Relaxed structures from a DFT study of Cl at the coincidence interface of Cu(111) with β-Si3N4(0001)

They can include metastable forms and reference structures, such as a clean host or a free molecule. Learned potentials proposed many of the starting structures, and made any amorphous part.

A periodic cell (ClCu59N32Si24), relaxed in r2SCAN with the first 23 atoms held:
116
Lattice="7.5849 0 0 -3.7924 6.5687 0 0 0 25.8632" pbc="T T T"
N 2.398 0.211 22.353
N 6.218 1.977 22.353
Si 0.215 2.674 22.405
N 0.006 4.386 22.438
N 2.779 4.402 22.353
Si -1.581 5.061 22.405
Si 1.384 5.423 22.405
Si 2.376 1.151 23.797
Si 5.415 1.488 23.797
N 1.024 2.183 23.835
N 3.799 2.197 23.798
Si 3.604 3.951 23.797
N -2.411 4.607 23.835
N 1.406 6.37 23.835
Cu 0.073 2.855 25.473
Cu -1.353 5.094 25.473
Cu 1.299 5.21 25.473
Cu 3.699 0.677 25.832
Cu 5.165 2.87 25.832
Cu 2.532 3.043 25.832
Cu 1.276 0.68 25.851
Cu 6.373 0.77 25.851
Cu 3.747 5.14 25.851
Cu 0.02 4.389 1.666
Cu 5.066 0 1.936
Cu -1.2 2.214 1.949
Cu 1.28 2.209 1.936
Cu -2.497 4.386 1.934
Cu 0.02 0.008 1.998
Cu 3.811 2.196 1.97
Cu 2.509 4.415 1.955
Cu -1.252 6.529 1.953
Cu -1.214 3.671 3.939
Cu 0.035 1.479 4.008
Cu 2.552 1.462 3.993
Cu 5.097 1.471 3.992
Cu 1.278 3.665 3.959
Cu 3.817 3.668 3.992
Cu -2.495 5.843 4.006
Cu 0.033 5.831 3.953
Cu 2.55 5.851 4.002
Cu 3.831 0.737 6.025
Cu 6.364 0.741 6.049
Cu 0.033 2.944 6.029
Cu 2.557 2.937 6.038
Cu 5.109 2.946 6.021
Cu -1.222 5.112 6.014
Cu 1.301 5.122 6.032
Cu 3.828 5.132 6.05
Cu 1.296 0.742 6.053
Cu 3.852 2.215 8.042
Cu 0.051 0.025 8.137
Cu 2.564 0.001 8.064
Cu 5.113 0.024 8.078
Cu -1.212 2.2 8.098
Cu 1.295 2.2 8.075
Cu -2.484 4.411 8.087
Cu 0.044 4.398 8.068
Cu 2.585 4.403 8.105
Cu 5.161 1.481 10.141
Cu -1.198 3.69 10.114
Cu 1.276 3.7 10.086
Cu 0.092 5.798 10.081
Cu -0.001 1.495 10.218
Cu 3.9 3.716 10.16
Cu -2.483 5.842 10.199
Cu 2.566 5.84 10.224
Cl 2.786 1.545 10.705
Cu 6.29 0.635 12.233
Cu 5.288 3.048 12.209
Cu 3.969 5.103 12.233
Cu 3.952 0.398 12.338
Cu 1.087 0.839 12.344
Cu 2.333 3.096 12.315
Si 0.243 2.637 13.643
N -0.021 4.369 13.568
Si -1.647 5.01 13.649
N 2.43 0.152 13.659
N 6.201 2.036 13.671
N 2.708 4.449 13.661
Si 1.323 5.487 13.67
N 3.763 2.205 14.996
Si 2.399 1.141 15.085
Si 5.361 1.54 15.094
N 1.004 2.161 15.143
Si 3.553 3.921 15.091
N -2.448 4.604 15.143
N 1.382 6.388 15.157
N -0.012 4.384 16.542
N 2.387 0.221 16.562
N 6.18 1.98 16.565
Si 0.183 2.668 16.573
N 2.766 4.396 16.566
Si -1.596 5.07 16.573
Si 1.37 5.418 16.584
Si 2.397 1.165 18.01
Si 5.366 1.514 18.016
N 0.993 2.176 18.023
N 3.781 2.197 17.998
Si 3.583 3.911 18.013
N -2.423 4.62 18.026
N 1.4 6.361 18.033
N 2.383 0.222 19.464
N 6.2 1.968 19.466
Si 0.196 2.672 19.479
N -0.004 4.386 19.479
N 2.782 4.401 19.468
Si -1.588 5.069 19.478
Si 1.38 5.416 19.484
Si 2.404 1.169 20.911
Si 5.377 1.508 20.915
N 1.006 2.184 20.927
N 3.793 2.196 20.934
Si 3.6 3.912 20.912
N -2.407 4.616 20.93
N 1.404 6.358 20.932

A slab (ClCu60N32Si24), relaxed in r2SCAN with the first 23 atoms held:
117
Lattice="7.5849 0 0 -3.7924 6.5687 0 0 0 37.65" pbc="T T F"
N 2.398 0.211 15.464
N 6.218 1.977 15.464
Si 0.215 2.674 15.516
N 0.006 4.386 15.549
N 2.779 4.402 15.464
Si -1.581 5.061 15.516
Si 1.384 5.423 15.516
Si 2.376 1.151 16.909
Si 5.415 1.488 16.909
N 1.024 2.183 16.947
N 3.798 2.197 16.91
Si 3.604 3.951 16.909
N -2.411 4.607 16.947
N 1.406 6.37 16.947
Cu 0.073 2.856 18.585
Cu -1.353 5.094 18.585
Cu 1.298 5.21 18.585
Cu 3.698 0.677 18.944
Cu 5.165 2.87 18.944
Cu 2.532 3.043 18.944
Cu 1.276 0.68 18.962
Cu 6.373 0.77 18.962
Cu 3.747 5.14 18.962
N 0.006 4.386 6.497
N 2.367 0.26 6.712
N 6.192 1.925 6.712
N 2.837 4.405 6.712
Si -0.025 2.71 6.967
Si 1.473 5.198 6.967
Si -1.43 5.251 6.967
Si 2.404 1.184 8.116
Si 5.373 1.495 8.116
Si 3.619 3.911 8.116
N 3.799 2.197 8.156
N 1.031 2.269 8.218
N -2.34 4.557 8.218
N 1.327 6.332 8.218
N 2.35 0.248 9.64
N 6.21 1.916 9.64
N 0.006 4.386 9.645
N 2.835 4.425 9.64
Si 0.184 2.659 9.695
Si -1.579 5.095 9.695
Si 1.413 5.404 9.695
Si 2.412 1.17 11.1
Si 5.38 1.509 11.101
N 1.013 2.193 11.132
N 3.799 2.197 11.111
Si 3.603 3.911 11.101
N -2.397 4.611 11.131
N 1.402 6.355 11.132
N 2.387 0.226 12.563
N 6.211 1.96 12.563
Si 0.203 2.672 12.588
N 0.006 4.386 12.589
N 2.797 4.404 12.563
Si -1.577 5.072 12.588
Si 1.392 5.414 12.588
Si 2.41 1.169 14.017
Si 5.383 1.508 14.017
N 1.011 2.185 14.038
N 3.798 2.197 14.043
Si 3.603 3.913 14.017
N -2.403 4.617 14.038
N 1.41 6.357 14.038
Cu 0.003 4.386 20.654
Cu -1.217 2.215 20.941
Cu 1.263 2.21 20.926
Cu -2.515 4.383 20.927
Cu 2.491 4.417 20.94
Cu -1.269 6.526 20.939
Cu 1.256 6.567 20.929
Cu 0.002 0.009 20.983
Cu 3.794 2.196 20.957
Cu -0.003 1.477 23.01
Cu 2.517 1.459 22.985
Cu 5.062 1.471 22.987
Cu -1.256 3.669 22.96
Cu 1.24 3.669 22.954
Cu 3.777 3.669 22.986
Cu -2.533 5.843 23.01
Cu -0.006 5.831 22.959
Cu 2.515 5.85 23.008
Cu 3.785 0.741 25.037
Cu -0.009 2.939 25.05
Cu 2.513 2.928 25.035
Cu 5.043 2.936 25.037
Cu 1.245 5.119 25.049
Cu 1.25 0.743 25.064
Cu 6.311 0.74 25.066
Cu -1.271 5.116 25.051
Cu 3.783 5.123 25.063
Cu 2.513 0.012 27.102
Cu 5.036 0.011 27.108
Cu 7.566 0.015 27.139
Cu 1.243 2.209 27.11
Cu 3.772 2.203 27.12
Cu 6.303 2.209 27.099
Cu -0.02 4.393 27.13
Cu 2.505 4.394 27.099
Cu 5.042 4.394 27.111
Cu 2.467 1.454 29.145
Cu 5.069 1.457 29.145
Cu 3.765 3.708 29.145
Cu -0.026 1.503 29.197
Cu -1.273 3.675 29.186
Cu 1.224 3.678 29.19
Cu -2.531 5.846 29.195
Cu -0.024 5.838 29.186
Cu 2.482 5.842 29.199
Cu 3.769 0.79 31.111
Cu 2.546 2.91 31.112
Cu 4.992 2.911 31.111
Cu 1.294 0.778 31.186
Cu 6.239 0.776 31.188
Cu 3.772 5.059 31.187
Cl 7.559 0.015 32.94

A slab (ClCu60N32Si24), relaxed in r2SCAN with the first 23 atoms held:
117
Lattice="7.5849 0 0 -3.7924 6.5687 0 0 0 37.65" pbc="T T F"
N 2.398 0.211 15.464
N 6.218 1.977 15.464
Si 0.215 2.674 15.516
N 0.006 4.386 15.549
N 2.779 4.402 15.464
Si -1.581 5.061 15.516
Si 1.384 5.423 15.516
Si 2.376 1.151 16.909
Si 5.415 1.488 16.909
N 1.024 2.183 16.947
N 3.798 2.197 16.91
Si 3.604 3.951 16.909
N -2.411 4.607 16.947
N 1.406 6.37 16.947
Cu 0.073 2.856 18.585
Cu -1.353 5.094 18.585
Cu 1.298 5.21 18.585
Cu 3.698 0.677 18.944
Cu 5.165 2.87 18.944
Cu 2.532 3.043 18.944
Cu 1.276 0.68 18.962
Cu 6.373 0.77 18.962
Cu 3.747 5.14 18.962
N 0.006 4.386 6.496
N 2.367 0.26 6.712
N 6.191 1.925 6.712
N 2.837 4.405 6.712
Si -0.025 2.71 6.966
Si 1.473 5.198 6.966
Si -1.43 5.251 6.966
Si 2.403 1.184 8.116
Si 5.373 1.495 8.116
Si 3.619 3.911 8.116
N 3.798 2.197 8.156
N 1.031 2.269 8.218
N -2.34 4.557 8.218
N 1.327 6.332 8.218
N 2.35 0.248 9.64
N 6.21 1.916 9.64
N 0.006 4.386 9.645
N 2.835 4.425 9.64
Si 0.184 2.659 9.695
Si -1.579 5.095 9.695
Si 1.413 5.404 9.695
Si 2.412 1.17 11.1
Si 5.38 1.509 11.1
N 1.013 2.193 11.131
N 3.798 2.197 11.111
Si 3.603 3.911 11.1
N -2.397 4.611 11.131
N 1.402 6.355 11.131
N 2.387 0.226 12.563
N 6.211 1.96 12.563
Si 0.203 2.672 12.588
N 0.006 4.386 12.589
N 2.797 4.404 12.563
Si -1.577 5.072 12.588
Si 1.392 5.414 12.588
Si 2.409 1.169 14.017
Si 5.383 1.508 14.017
N 1.01 2.185 14.037
N 3.798 2.196 14.043
Si 3.603 3.913 14.017
N -2.403 4.617 14.037
N 1.41 6.357 14.038
Cu 0.004 4.387 20.653
Cu 5.05 0 20.929
Cu -1.217 2.215 20.942
Cu 1.265 2.209 20.925
Cu -2.511 4.384 20.926
Cu 2.494 4.417 20.938
Cu -1.266 6.527 20.94
Cu 0.004 0.009 20.982
Cu 3.797 2.197 20.958
Cu -0.001 1.479 23.008
Cu 2.521 1.462 22.986
Cu 5.065 1.472 22.995
Cu -1.251 3.671 22.962
Cu 1.243 3.671 22.951
Cu 3.782 3.67 22.985
Cu -2.528 5.845 23.006
Cu -0.002 5.831 22.961
Cu 2.517 5.852 23.006
Cu 3.788 0.736 25.038
Cu 2.512 2.934 25.032
Cu 5.052 2.942 25.037
Cu 1.253 0.745 25.057
Cu 6.317 0.739 25.068
Cu 0 2.94 25.055
Cu -1.268 5.119 25.052
Cu 1.253 5.118 25.053
Cu 3.788 5.126 25.056
Cu 2.514 0.016 27.102
Cu 5.041 0.013 27.113
Cu 7.575 0.014 27.136
Cu -1.275 2.21 27.102
Cu 1.254 2.204 27.121
Cu 3.778 2.205 27.091
Cu -0.02 4.399 27.129
Cu 2.52 4.396 27.109
Cu 5.044 4.397 27.109
Cu 3.788 3.671 29.148
Cu -0.028 1.508 29.191
Cu 2.515 1.462 29.151
Cu 5.057 1.469 29.151
Cu -1.276 3.671 29.2
Cu 1.222 3.685 29.164
Cu -2.511 5.84 29.172
Cu -0.018 5.851 29.206
Cu 2.479 5.851 29.193
Cu 1.26 0.729 31.119
Cu 2.489 2.95 31.095
Cu 3.797 5.129 31.117
Cu 6.36 0.71 31.179
Cu 3.734 0.787 31.178
Cu 4.983 2.964 31.174
Cl 5.169 1.445 32.978

A slab (ClCu60N32Si24), relaxed in r2SCAN with the first 23 atoms held:
117
Lattice="7.5849 0 0 -3.7924 6.5687 0 0 0 37.65" pbc="T T F"
N 2.398 0.211 15.464
N 6.218 1.977 15.464
Si 0.215 2.674 15.516
N 0.006 4.386 15.549
N 2.779 4.402 15.464
Si -1.581 5.061 15.516
Si 1.384 5.423 15.516
Si 2.376 1.151 16.909
Si 5.415 1.488 16.909
N 1.024 2.183 16.947
N 3.798 2.197 16.91
Si 3.604 3.951 16.909
N -2.411 4.607 16.947
N 1.406 6.37 16.947
Cu 0.073 2.856 18.585
Cu -1.353 5.094 18.585
Cu 1.298 5.21 18.585
Cu 3.698 0.677 18.944
Cu 5.165 2.87 18.944
Cu 2.532 3.043 18.944
Cu 1.276 0.68 18.962
Cu 6.373 0.77 18.962
Cu 3.747 5.14 18.962
N 0.006 4.386 6.497
N 2.367 0.26 6.713
N 6.191 1.925 6.713
N 2.837 4.405 6.713
Si -0.025 2.71 6.967
Si 1.473 5.197 6.967
Si -1.43 5.251 6.967
Si 2.404 1.184 8.117
Si 5.373 1.495 8.117
Si 3.619 3.911 8.117
N 3.799 2.196 8.157
N 1.031 2.269 8.219
N -2.34 4.557 8.219
N 1.327 6.332 8.219
N 2.35 0.248 9.641
N 6.21 1.916 9.641
N 0.006 4.386 9.645
N 2.835 4.425 9.641
Si 0.184 2.659 9.696
Si -1.579 5.095 9.696
Si 1.413 5.404 9.696
Si 2.412 1.17 11.101
Si 5.381 1.509 11.101
N 1.013 2.193 11.132
N 3.798 2.196 11.111
Si 3.603 3.91 11.101
N -2.397 4.61 11.132
N 1.402 6.355 11.132
N 2.387 0.226 12.564
N 6.211 1.96 12.564
Si 0.203 2.672 12.588
N 0.006 4.386 12.589
N 2.797 4.404 12.564
Si -1.577 5.072 12.588
Si 1.392 5.414 12.588
Si 2.41 1.169 14.017
Si 5.383 1.508 14.017
N 1.011 2.185 14.038
N 3.798 2.196 14.044
Si 3.603 3.913 14.017
N -2.403 4.617 14.038
N 1.41 6.357 14.038
Cu 0.004 4.389 20.651
Cu -1.216 2.216 20.94
Cu 1.264 2.211 20.926
Cu -2.514 4.384 20.927
Cu 2.492 4.416 20.94
Cu -1.268 6.53 20.941
Cu 1.256 6.567 20.929
Cu 0.003 0.009 20.982
Cu 3.794 2.198 20.959
Cu 0 1.479 23.007
Cu 2.518 1.462 22.992
Cu 5.063 1.474 22.987
Cu -1.253 3.672 22.956
Cu 1.24 3.671 22.957
Cu 3.781 3.67 22.986
Cu -2.529 5.846 23.009
Cu -0.005 5.832 22.962
Cu 2.517 5.851 23.004
Cu 3.788 0.738 25.038
Cu 2.511 2.935 25.036
Cu 5.052 2.942 25.035
Cu 1.248 5.123 25.049
Cu 1.249 0.744 25.067
Cu 6.313 0.741 25.058
Cu -0.011 2.94 25.055
Cu -1.271 5.115 25.056
Cu 3.786 5.126 25.058
Cu 2.514 0.014 27.106
Cu 5.041 0.016 27.109
Cu 7.564 0.015 27.135
Cu 1.246 2.212 27.114
Cu 3.776 2.207 27.09
Cu 6.302 2.203 27.11
Cu -0.011 4.399 27.133
Cu 2.512 4.398 27.1
Cu 5.037 4.398 27.12
Cu -0.012 1.51 29.191
Cu 2.49 1.469 29.151
Cu 5.031 1.467 29.15
Cu -1.26 3.683 29.164
Cu 1.239 3.674 29.207
Cu 3.757 3.674 29.151
Cu 2.472 5.836 29.174
Cu -2.52 5.856 29.191
Cu -0.022 5.851 29.203
Cu 6.289 0.73 31.119
Cu 5.058 2.95 31.097
Cu 3.752 5.129 31.121
Cu 1.179 0.723 31.178
Cu 3.821 0.783 31.175
Cu 2.564 2.958 31.176
Cl 2.407 1.396 32.977

A slab (ClCu59N32Si24), relaxed in r2SCAN with the first 23 atoms held:
116
Lattice="7.5849 0 0 -3.7924 6.5687 0 0 0 37.65" pbc="T T F"
N 2.398 0.211 15.464
N 6.218 1.977 15.464
Si 0.215 2.674 15.516
N 0.006 4.386 15.549
N 2.779 4.402 15.464
Si -1.581 5.061 15.516
Si 1.384 5.423 15.516
Si 2.376 1.151 16.909
Si 5.415 1.488 16.909
N 1.024 2.183 16.947
N 3.798 2.197 16.91
Si 3.604 3.951 16.909
N -2.411 4.607 16.947
N 1.406 6.37 16.947
Cu 0.073 2.856 18.585
Cu -1.353 5.094 18.585
Cu 1.298 5.21 18.585
Cu 3.698 0.677 18.944
Cu 5.165 2.87 18.944
Cu 2.532 3.043 18.944
Cu 1.276 0.68 18.962
Cu 6.373 0.77 18.962
Cu 3.747 5.14 18.962
N 0.006 4.386 6.497
N 2.367 0.26 6.713
N 6.191 1.925 6.713
N 2.837 4.405 6.713
Si -0.025 2.71 6.967
Si 1.473 5.197 6.967
Si -1.43 5.251 6.967
Si 2.403 1.184 8.116
Si 5.373 1.495 8.116
Si 3.619 3.911 8.116
N 3.798 2.196 8.157
N 1.031 2.269 8.219
N -2.34 4.557 8.219
N 1.327 6.332 8.219
N 2.35 0.248 9.641
N 6.21 1.916 9.641
N 0.006 4.386 9.645
N 2.835 4.425 9.641
Si 0.184 2.659 9.695
Si -1.579 5.095 9.695
Si 1.413 5.404 9.695
Si 2.412 1.17 11.101
Si 5.38 1.509 11.101
N 1.013 2.193 11.132
N 3.798 2.196 11.111
Si 3.603 3.91 11.101
N -2.397 4.611 11.132
N 1.402 6.355 11.132
N 2.387 0.226 12.563
N 6.211 1.96 12.563
Si 0.203 2.672 12.588
N 0.006 4.386 12.589
N 2.797 4.404 12.563
Si -1.577 5.072 12.588
Si 1.392 5.414 12.588
Si 2.409 1.169 14.017
Si 5.383 1.508 14.017
N 1.011 2.185 14.038
N 3.798 2.196 14.044
Si 3.603 3.913 14.017
N -2.403 4.617 14.038
N 1.41 6.357 14.038
Cu 0.003 4.39 20.651
Cu -1.217 2.216 20.941
Cu 1.264 2.212 20.926
Cu -2.512 4.385 20.927
Cu 2.492 4.416 20.94
Cu -1.268 6.53 20.942
Cu 1.257 6.568 20.928
Cu 0.003 0.01 20.982
Cu 3.795 2.199 20.957
Cu 0.001 1.48 23.006
Cu 2.519 1.464 22.99
Cu 5.062 1.474 22.987
Cu -1.252 3.673 22.958
Cu 1.241 3.672 22.959
Cu 3.781 3.671 22.983
Cu -2.529 5.846 23.01
Cu -0.003 5.834 22.961
Cu 2.517 5.852 23.005
Cu 3.787 0.739 25.041
Cu 2.512 2.936 25.035
Cu 5.051 2.942 25.033
Cu 1.252 0.748 25.066
Cu 6.312 0.744 25.052
Cu -0.008 2.94 25.059
Cu -1.267 5.117 25.053
Cu 1.248 5.123 25.055
Cu 3.786 5.124 25.056
Cu 2.513 0.014 27.11
Cu 5.044 0.023 27.107
Cu 7.564 0.018 27.117
Cu 1.249 2.213 27.118
Cu 3.774 2.211 27.09
Cu 6.3 2.203 27.111
Cu -0.016 4.4 27.137
Cu 2.514 4.396 27.106
Cu 5.041 4.399 27.111
Cu -0.006 1.508 29.183
Cu 2.493 1.49 29.163
Cu 5.014 1.476 29.152
Cu -1.265 3.686 29.171
Cu 1.243 3.67 29.19
Cu 3.749 3.665 29.158
Cu 2.477 5.837 29.163
Cu -2.524 5.858 29.176
Cu -0.015 5.859 29.196
Cu 6.285 0.749 31.095
Cu 5.032 2.964 31.081
Cu 3.781 5.137 31.086
Cu 1.182 0.731 31.177
Cu 3.807 0.838 31.175
Cl 2.502 0.715 32.958

A slab (ClCu60N32Si24), relaxed in r2SCAN with the first 23 atoms held:
117
Lattice="7.5849 0 0 -3.7924 6.5687 0 0 0 37.65" pbc="T T F"
N 2.398 0.211 15.464
N 6.218 1.977 15.464
Si 0.215 2.674 15.516
N 0.006 4.386 15.549
N 2.779 4.402 15.464
Si -1.581 5.061 15.516
Si 1.384 5.423 15.516
Si 2.376 1.151 16.909
Si 5.415 1.488 16.909
N 1.024 2.183 16.947
N 3.798 2.197 16.91
Si 3.604 3.951 16.909
N -2.411 4.607 16.947
N 1.406 6.37 16.947
Cu 0.073 2.856 18.585
Cu -1.353 5.094 18.585
Cu 1.298 5.21 18.585
Cu 3.698 0.677 18.944
Cu 5.165 2.87 18.944
Cu 2.532 3.043 18.944
Cu 1.276 0.68 18.962
Cu 6.373 0.77 18.962
Cu 3.747 5.14 18.962
Cl -2.535 4.625 4.91
N -0.038 4.397 6.533
Si -1.637 5.205 6.631
N 2.367 0.267 6.758
N 6.225 1.887 6.754
N 2.715 4.37 6.792
Si -0.019 2.745 6.965
Si 1.372 5.204 7.003
Si 2.413 1.182 8.13
Si 5.375 1.504 8.136
Si 3.602 3.933 8.128
N -2.386 4.621 8.14
N 3.801 2.214 8.178
N 1.023 2.258 8.232
N 1.304 6.355 8.253
Si -1.597 5.11 9.611
N 2.355 0.257 9.653
N 6.202 1.928 9.663
Si 0.178 2.664 9.697
N -0.009 4.387 9.65
N 2.818 4.431 9.666
Si 1.395 5.405 9.706
Si 2.405 1.172 11.099
Si 5.373 1.512 11.106
N 1.007 2.195 11.142
N 3.792 2.204 11.125
Si 3.609 3.924 11.098
N -2.393 4.622 11.101
N 1.392 6.36 11.149
N 2.385 0.228 12.568
N 6.206 1.964 12.574
Si 0.2 2.675 12.587
N 0.005 4.387 12.603
N 2.801 4.41 12.572
Si -1.579 5.073 12.561
Si 1.391 5.414 12.59
Si 2.407 1.17 14.01
Si 5.379 1.507 14.014
N 1.009 2.185 14.045
Si 3.609 3.916 14.011
N -2.398 4.619 14.036
N 1.408 6.357 14.049
N 3.796 2.197 14.059
Cu 0.005 4.387 20.655
Cu -1.215 2.215 20.939
Cu 1.266 2.21 20.927
Cu -2.511 4.383 20.927
Cu 2.495 4.416 20.938
Cu -1.267 6.528 20.938
Cu 1.258 6.567 20.928
Cu 0.004 0.008 20.983
Cu 3.797 2.197 20.959
Cu 0.002 1.478 23.006
Cu 2.522 1.46 22.987
Cu 5.067 1.471 22.989
Cu -1.251 3.669 22.959
Cu 1.245 3.67 22.955
Cu 3.783 3.669 22.988
Cu -2.527 5.843 23.007
Cu -0.002 5.832 22.959
Cu 2.52 5.85 23.005
Cu 3.792 0.737 25.037
Cu -0.002 2.937 25.049
Cu 2.516 2.931 25.035
Cu 5.053 2.938 25.037
Cu 1.253 5.121 25.049
Cu 1.254 0.742 25.061
Cu 6.319 0.737 25.062
Cu -1.265 5.116 25.051
Cu 3.79 5.125 25.061
Cu 2.519 0.012 27.103
Cu 5.047 0.011 27.11
Cu 7.575 0.014 27.142
Cu -1.272 2.205 27.1
Cu 1.253 2.206 27.111
Cu 3.782 2.203 27.096
Cu -2.535 4.395 27.112
Cu -0.01 4.392 27.124
Cu 2.517 4.394 27.1
Cu 2.497 1.465 29.137
Cu 5.06 1.467 29.137
Cu 3.777 3.685 29.137
Cu -0.016 1.512 29.185
Cu -1.263 3.674 29.186
Cu 1.235 3.676 29.188
Cu -2.512 5.839 29.184
Cu -0.015 5.836 29.186
Cu 2.483 5.835 29.187
Cu 1.248 0.746 31.134
Cu 6.308 0.743 31.136
Cu 3.779 0.787 31.123
Cu 2.553 2.913 31.124
Cu 5.005 2.912 31.123
Cu 3.782 5.127 31.135

A slab (ClCu59N32Si24), relaxed in r2SCAN with the first 23 atoms held:
116
Lattice="7.5849 0 0 -3.7924 6.5687 0 0 0 37.65" pbc="T T F"
N 2.398 0.211 15.464
N 6.218 1.977 15.464
Si 0.215 2.674 15.516
N 0.006 4.386 15.549
N 2.779 4.402 15.464
Si -1.581 5.061 15.516
Si 1.384 5.423 15.516
Si 2.376 1.151 16.909
Si 5.415 1.488 16.909
N 1.024 2.183 16.947
N 3.798 2.197 16.91
Si 3.604 3.951 16.909
N -2.411 4.607 16.947
N 1.406 6.37 16.947
Cu 0.073 2.856 18.585
Cu -1.353 5.094 18.585
Cu 1.298 5.21 18.585
Cu 3.698 0.677 18.944
Cu 5.165 2.87 18.944
Cu 2.532 3.043 18.944
Cu 1.276 0.68 18.962
Cu 6.373 0.77 18.962
Cu 3.747 5.14 18.962
Cl 1.063 2.064 4.911
N 0.017 4.345 6.533
Si 0.116 2.556 6.632
N 2.456 0.172 6.792
N 6.182 1.924 6.759
N 2.851 4.453 6.754
Si -1.389 5.161 7.003
Si 1.438 5.187 6.965
Si 2.391 1.159 8.129
Si 5.367 1.505 8.131
N 0.995 2.197 8.141
Si 3.608 3.909 8.136
N 3.779 2.191 8.179
N 1.34 6.332 8.233
N -2.35 4.527 8.253
Si 0.179 2.637 9.612
N 2.352 0.231 9.667
N 6.198 1.917 9.654
N 0.011 4.374 9.651
N 2.827 4.413 9.663
Si -1.573 5.08 9.706
Si 1.41 5.397 9.698
Si 2.396 1.169 11.099
Si 5.381 1.502 11.1
N 1 2.191 11.101
N 3.794 2.188 11.126
Si 3.603 3.903 11.107
N -2.398 4.6 11.149
N 1.401 6.349 11.142
N 2.379 0.226 12.572
N 6.21 1.957 12.568
Si 0.202 2.67 12.561
N 0.005 4.385 12.603
N 2.795 4.398 12.574
Si -1.577 5.072 12.59
Si 1.391 5.41 12.588
Si 2.404 1.173 14.011
Si 5.383 1.505 14.01
N 1.006 2.188 14.036
Si 3.605 3.91 14.014
N -2.403 4.615 14.049
N 1.41 6.355 14.046
N 3.798 2.194 14.06
Cu 0.004 4.389 20.655
Cu 5.05 0.001 20.929
Cu -1.216 2.216 20.94
Cu 1.264 2.213 20.927
Cu -2.511 4.384 20.928
Cu 2.493 4.417 20.939
Cu -1.268 6.529 20.939
Cu 0.004 0.009 20.983
Cu 3.797 2.198 20.957
Cu 0.001 1.481 23.007
Cu 2.522 1.464 22.984
Cu 5.066 1.475 22.99
Cu -1.25 3.672 22.96
Cu 1.243 3.673 22.96
Cu 3.782 3.672 22.984
Cu -2.527 5.846 23.01
Cu -0.001 5.834 22.96
Cu 2.519 5.853 23.006
Cu 3.79 0.741 25.035
Cu 2.516 2.935 25.034
Cu 5.053 2.943 25.034
Cu 1.256 0.749 25.06
Cu 6.317 0.743 25.059
Cu -0.003 2.942 25.058
Cu -1.263 5.119 25.052
Cu 1.251 5.125 25.057
Cu 3.789 5.126 25.06
Cu -0.01 0.019 27.124
Cu 2.521 0.02 27.102
Cu 5.045 0.022 27.111
Cu 1.256 2.213 27.115
Cu 3.78 2.21 27.091
Cu 6.307 2.211 27.102
Cu -2.536 4.398 27.111
Cu -0.013 4.399 27.14
Cu 2.517 4.397 27.106
Cu 5.044 1.482 29.137
Cu -0.013 1.518 29.167
Cu 2.501 1.503 29.155
Cu -1.267 3.679 29.196
Cu 1.248 3.674 29.19
Cu 3.753 3.675 29.157
Cu -2.504 5.845 29.156
Cu -0.013 5.845 29.192
Cu 2.487 5.84 29.17
Cu 1.252 0.711 31.091
Cu 3.762 0.813 31.095
Cu 6.299 0.757 31.117
Cu 4.974 2.922 31.096
Cu 3.836 5.16 31.092
